Relaxed surfaces of K2Ti4O9 (C2/m)

Miller indices refer to the conventional cell with roughly a = 18.3 Å, b = 3.8 Å, c = 12.1 Å, beta = 106.7°. A slab's termination, or an adsorbate's site, needn't be the most stable one. Unless it was free, the lattice is the bulk crystal's, which may come from another functional.

A (010) slab (16 K, 72 O and 32 Ti atoms), relaxed in r2SCAN with the first 60 atoms held:
120
Lattice="12.0346 0 0 5.293 17.57 0 0 0 21.2181" pbc="T T F"
O 1.614 0.565 8.419
O 4.266 1.458 8.419
Ti 2.314 2.13 8.419
O 7.137 2.138 8.419
Ti 5.383 2.82 8.419
O 9.977 2.84 8.419
O 12.681 3.207 8.419
Ti 8.346 3.566 8.419
O 3.643 4.075 8.419
Ti 11.34 4.327 8.419
O 6.502 4.744 8.419
O 9.345 5.424 8.419
O 12.157 6.152 8.419
K 3.2 7.32 8.419
K 6.486 8.386 8.419
K 10.842 9.184 8.419
K 14.128 10.25 8.419
O 5.17 11.418 8.419
O 7.983 12.146 8.419
O 10.826 12.826 8.419
Ti 5.988 13.243 8.419
O 13.684 13.495 8.419
Ti 8.982 14.004 8.419
O 4.647 14.363 8.419
O 7.351 14.73 8.419
Ti 11.945 14.75 8.419
O 10.191 15.432 8.419
Ti 15.014 15.44 8.419
O 13.061 16.112 8.419
O 15.713 17.005 8.419
K 8.195 0.399 10.305
K 11.481 1.465 10.305
O 2.524 2.633 10.305
O 5.336 3.361 10.305
O 8.18 4.041 10.305
Ti 3.341 4.458 10.305
O 11.038 4.71 10.305
Ti 6.335 5.219 10.305
O 2 5.578 10.305
O 4.704 5.945 10.305
Ti 9.298 5.965 10.305
O 7.544 6.647 10.305
Ti 12.367 6.655 10.305
O 10.415 7.327 10.305
O 13.067 8.22 10.305
O 4.261 9.35 10.305
O 6.913 10.243 10.305
Ti 4.96 10.915 10.305
O 9.784 10.923 10.305
Ti 8.029 11.605 10.305
O 12.623 11.625 10.305
O 15.327 11.992 10.305
Ti 10.993 12.351 10.305
O 6.29 12.86 10.305
Ti 13.986 13.112 10.305
O 9.148 13.529 10.305
O 11.992 14.209 10.305
O 14.804 14.937 10.305
K 5.846 16.105 10.305
K 9.132 17.171 10.305
K 12.393 2.844 5.613
K 5.044 14.922 5.752
O 1.894 5.324 6.246
O 4.747 5.686 6.23
O 10.534 7.043 6.181
O 6.793 10.533 6.179
O 12.578 11.888 6.228
O 7.623 6.387 6.263
O 9.7 11.193 6.255
O 15.419 12.217 6.271
O 2.654 2.617 6.509
O 8.203 3.968 6.544
O 9.119 13.608 6.545
O 14.695 14.946 6.51
O 5.367 3.301 6.577
Ti 3.391 4.326 6.599
O 10.999 4.613 6.58
Ti 6.39 5.006 6.584
Ti 9.354 5.737 6.58
Ti 12.399 6.569 6.62
Ti 4.926 10.998 6.621
Ti 7.97 11.84 6.577
Ti 10.938 12.569 6.581
O 6.321 12.967 6.579
Ti 13.945 13.241 6.597
O 11.96 14.274 6.577
K 8.543 0.549 6.822
K 8.826 17.046 6.816
O 13.077 8.079 6.874
O 4.259 9.482 6.877
O 1.616 0.694 11.847
O 15.726 16.865 11.85
K 6.203 8.272 11.91
K 11.185 9.334 11.9
Ti 2.28 2.212 12.101
Ti 5.322 3.056 12.147
Ti 8.292 3.787 12.143
O 3.672 4.185 12.145
Ti 11.302 4.455 12.127
O 9.312 5.491 12.147
O 8.015 12.084 12.147
Ti 6.038 13.112 12.125
O 13.645 13.399 12.145
Ti 9.039 13.789 12.139
Ti 12.002 14.524 12.143
Ti 15.047 15.356 12.102
O 6.471 4.825 12.178
O 12.059 6.158 12.214
O 5.301 11.403 12.216
O 10.85 12.754 12.18
O 12.767 3.42 12.445
O 4.148 1.748 12.542
O 7.052 2.411 12.471
O 9.93 3.107 12.502
O 4.541 14.112 12.476
O 7.394 14.467 12.497
O 10.27 15.172 12.46
O 13.182 15.831 12.539
K 2.44 6.209 12.915
K 15.036 11.622 13.106

A (010) slab (16 K, 72 O and 32 Ti atoms), relaxed in r2SCAN with the first 30 atoms held:
120
Lattice="12.0346 0 0 5.293 17.57 0 0 0 21.2181" pbc="T T F"
K 12.393 2.844 5.613
K 5.044 14.922 5.752
O 1.894 5.324 6.246
O 4.747 5.686 6.23
O 10.534 7.043 6.181
O 6.793 10.533 6.179
O 12.578 11.888 6.228
O 7.623 6.387 6.263
O 9.7 11.193 6.255
O 15.419 12.217 6.271
O 2.654 2.617 6.509
O 8.203 3.968 6.544
O 9.119 13.608 6.545
O 14.695 14.946 6.51
O 5.367 3.301 6.577
Ti 3.391 4.326 6.599
O 10.999 4.613 6.58
Ti 6.39 5.006 6.584
Ti 9.354 5.737 6.58
Ti 12.399 6.569 6.62
Ti 4.926 10.998 6.621
Ti 7.97 11.84 6.577
Ti 10.938 12.569 6.581
O 6.321 12.967 6.579
Ti 13.945 13.241 6.597
O 11.96 14.274 6.577
K 8.543 0.549 6.822
K 8.826 17.046 6.816
O 13.077 8.079 6.874
O 4.259 9.482 6.877
K 6.603 8.416 7.972
K 10.724 9.16 7.968
O 12.679 3.154 8.307
K 3.274 7.374 8.322
K 14.048 10.209 8.29
O 4.644 14.398 8.338
O 1.686 0.575 8.425
Ti 2.335 2.141 8.386
Ti 5.4 2.798 8.373
Ti 8.337 3.535 8.375
O 3.622 4.212 8.401
Ti 11.321 4.245 8.367
O 6.505 4.778 8.403
O 9.333 5.458 8.407
O 12.173 6.068 8.428
O 5.16 11.49 8.432
O 7.991 12.114 8.407
O 10.821 12.795 8.401
Ti 6.005 13.309 8.375
O 13.703 13.36 8.4
Ti 8.986 14.039 8.374
Ti 11.928 14.774 8.372
Ti 14.989 15.421 8.391
O 15.661 16.979 8.41
O 4.264 1.466 8.518
O 7.14 2.113 8.488
O 9.948 2.805 8.462
O 7.372 14.764 8.461
O 10.187 15.46 8.491
O 13.069 16.105 8.517
O 4.737 6.063 10.199
O 7.538 6.739 10.196
O 10.395 7.381 10.195
O 12.96 8.272 10.233
O 4.37 9.288 10.247
O 6.935 10.185 10.198
O 9.79 10.831 10.191
O 12.588 11.503 10.192
K 11.38 1.377 10.261
O 2.498 2.859 10.253
O 5.34 3.408 10.303
O 8.17 4.058 10.313
O 11.043 4.634 10.312
Ti 6.342 5.322 10.333
Ti 9.266 6.051 10.348
Ti 12.331 6.71 10.314
Ti 4.997 10.851 10.32
Ti 8.061 11.517 10.348
Ti 10.984 12.248 10.328
O 6.289 12.926 10.32
O 9.154 13.512 10.313
O 11.986 14.161 10.303
O 14.822 14.706 10.259
K 5.961 16.163 10.295
Ti 3.37 4.669 10.361
O 1.983 5.717 10.443
O 15.345 11.846 10.441
Ti 13.957 12.895 10.36
K 8.074 0.352 10.911
K 9.253 17.216 10.878
O 1.585 0.818 11.753
O 15.743 16.743 11.757
K 6.195 8.273 11.877
K 11.147 9.301 11.865
Ti 2.238 2.346 12.01
Ti 15.089 15.214 12.016
Ti 5.296 3.148 12.122
Ti 8.267 3.851 12.139
Ti 11.266 4.495 12.111
Ti 6.065 13.064 12.119
Ti 9.062 13.715 12.139
Ti 12.031 14.414 12.123
O 3.719 4.331 12.174
O 6.471 4.934 12.167
O 9.272 5.567 12.154
O 11.943 6.229 12.217
O 5.385 11.331 12.223
O 8.058 11.996 12.155
O 10.856 12.632 12.164
O 13.605 13.227 12.173
O 4.096 1.844 12.489
O 7.015 2.496 12.523
O 9.894 3.166 12.535
O 12.79 3.542 12.524
O 4.54 14.019 12.526
O 7.433 14.395 12.541
O 10.313 15.07 12.522
O 13.234 15.714 12.501
K 2.14 5.892 13.261
K 15.185 11.669 13.262
